Relaxed structures from a DFT study of interstitial O in SiC (P63mc); 4H polytype

They can include metastable forms, forms that only their symmetry keeps from distorting, and reference structures, such as a clean host or a free molecule. Many lattices were held, and may come from another functional. Learned potentials proposed many of the starting structures, and made any amorphous part.

A supercell with the defect (80 C, 1 O and 80 Si atoms, charge -2), relaxed in r2SCAN:
161
Lattice="-6.1558 10.6622 0 7.6948 -2.6655 -10.0772 -12.3116 -5.3311 0" pbc="T T T"
Si -1.557 2.665 -10.076
Si -6.155 0.097 -10.036
Si -7.611 2.618 -10.037
Si -4.701 2.617 -10.034
O -6.156 1.776 -9.416
C -6.156 -5.329 -8.191
C -3.083 -5.316 -8.188
C -7.705 -2.682 -8.189
C -4.606 -2.675 -8.187
C -1.539 -2.663 -8.189
C 1.536 -2.664 -8.19
C 4.612 -2.659 -8.192
C -9.235 0 -8.192
C -3.077 0.003 -8.184
C 0.002 0 -8.188
C 3.075 -0.005 -8.192
C -10.795 2.664 -8.189
C -1.517 2.664 -8.183
C 1.543 2.663 -8.189
C -6.156 5.329 -8.188
C -0.002 5.33 -8.188
C -3.069 5.351 -8.185
C -6.155 -0.117 -8.098
C -7.798 2.726 -8.101
C -4.513 2.727 -8.095
Si -4.615 -6.22 -7.564
Si -3.081 -3.555 -7.561
Si -0.005 -3.561 -7.565
Si -6.153 -3.55 -7.563
Si -1.544 -0.885 -7.559
Si 1.536 -0.89 -7.561
Si 4.619 -0.885 -7.562
Si -6.156 1.778 -7.646
Si 0.008 1.779 -7.558
Si 3.077 1.771 -7.563
Si -1.541 4.442 -7.557
Si 1.543 4.445 -7.561
Si -3.077 7.115 -7.563
Si -0.009 7.109 -7.563
Si -7.697 -0.909 -7.543
Si -4.616 -0.909 -7.536
Si -9.254 1.786 -7.543
Si -3.056 1.788 -7.533
Si -7.715 4.455 -7.538
Si -4.598 4.457 -7.535
C -7.694 -6.217 -5.67
C -9.235 -3.554 -5.669
C -3.081 -3.554 -5.661
C -6.156 -3.549 -5.668
C -10.778 -0.891 -5.662
C -7.708 -0.888 -5.653
C -1.536 -0.889 -5.66
C 1.538 -0.888 -5.669
C -12.315 1.776 -5.669
C -9.241 1.765 -5.654
C -6.154 1.78 -5.67
C 0.003 1.777 -5.66
C -10.771 4.442 -5.669
C -1.543 4.443 -5.658
C -6.164 7.108 -5.671
C -3.08 7.112 -5.669
C -4.604 -0.893 -5.64
C -3.065 1.77 -5.638
C -7.696 4.456 -5.642
C -4.619 4.46 -5.64
Si -6.156 0.014 -5.052
Si -7.685 2.66 -5.053
Si -4.627 7.993 -5.053
Si -6.153 -5.328 -5.042
Si -10.771 -2.667 -5.035
Si -7.697 -2.656 -5.047
Si -4.617 -2.665 -5.03
Si -1.542 -2.667 -5.04
Si -9.237 -0.002 -5.031
Si -3.073 -0.002 -5.025
Si 0.003 -0.001 -5.036
Si 3.078 0.001 -5.041
Si -10.766 2.66 -5.048
Si -4.625 2.662 -5.049
Si -1.536 2.665 -5.029
Si -9.235 5.332 -5.03
Si -6.159 5.336 -5.028
Si -3.08 5.337 -5.029
Si -0.002 5.333 -5.036
Si -1.539 7.998 -5.041
C -9.235 -5.332 -3.166
C -7.695 -2.651 -3.178
C -6.154 0.002 -3.152
C -13.851 2.666 -3.165
C -10.76 2.659 -3.179
C -7.693 2.665 -3.153
C -12.312 5.331 -3.166
C -7.701 7.993 -3.15
C -4.634 7.987 -3.183
C -10.77 -2.667 -3.148
C -4.62 -2.671 -3.143
C -12.311 0.003 -3.149
C -9.234 0 -3.145
C -3.074 -0.002 -3.138
C 0.002 -0.001 -3.149
C -4.612 2.668 -3.149
C -1.533 2.668 -3.143
C -9.241 5.331 -3.144
C -6.161 5.332 -3.141
C -3.074 5.336 -3.144
Si -10.763 -4.448 -2.5
Si -7.694 -4.422 -2.539
Si -12.305 -1.774 -2.511
Si -9.229 -1.777 -2.518
Si -6.158 -1.775 -2.521
Si -3.083 -1.782 -2.512
Si -13.848 0.9 -2.498
Si -10.769 0.891 -2.518
Si -7.692 0.889 -2.521
Si -4.616 0.891 -2.521
Si -1.533 0.888 -2.512
Si -15.408 3.542 -2.54
Si -12.293 3.545 -2.538
Si -9.232 3.55 -2.521
Si -6.155 3.551 -2.521
Si -3.075 3.558 -2.516
Si -10.783 6.213 -2.495
Si -7.701 6.216 -2.512
Si -4.619 6.22 -2.518
Si -6.159 8.88 -2.521
C -15.48 3.501 -0.707
C -12.22 3.504 -0.705
C -13.848 6.322 -0.706
C -10.76 -4.45 -0.617
C -12.305 -1.774 -0.62
C -9.236 -1.765 -0.624
C -6.149 -1.76 -0.625
C -13.847 0.904 -0.615
C -10.762 0.881 -0.624
C -7.691 0.889 -0.623
C -4.613 0.894 -0.625
C -1.536 0.889 -0.621
C -6.151 3.549 -0.624
C -9.215 3.551 -0.624
C -3.073 3.557 -0.622
C -10.786 6.211 -0.612
C -7.699 6.216 -0.619
C -4.628 6.205 -0.625
C -9.242 8.884 -0.62
C -6.176 8.881 -0.627
Si -13.844 -2.662 -0.003
Si -10.765 -2.679 -0.001
Si -7.694 -2.651 -0.015
Si -15.378 0.015 -0.002
Si -12.318 0.014 -0.001
Si -9.236 -0.001 -0.002
Si -6.151 0.004 -0.003
Si -3.076 0 -0.002
Si -10.758 2.659 -0.013
Si -7.689 2.665 -0.002
Si -4.61 2.669 -0.003
Si -18.451 5.332 -0.003
Si -6.159 5.326 -0.002
Si -10.783 7.981 0
Si -7.705 7.995 0
Si -4.633 7.987 -0.017
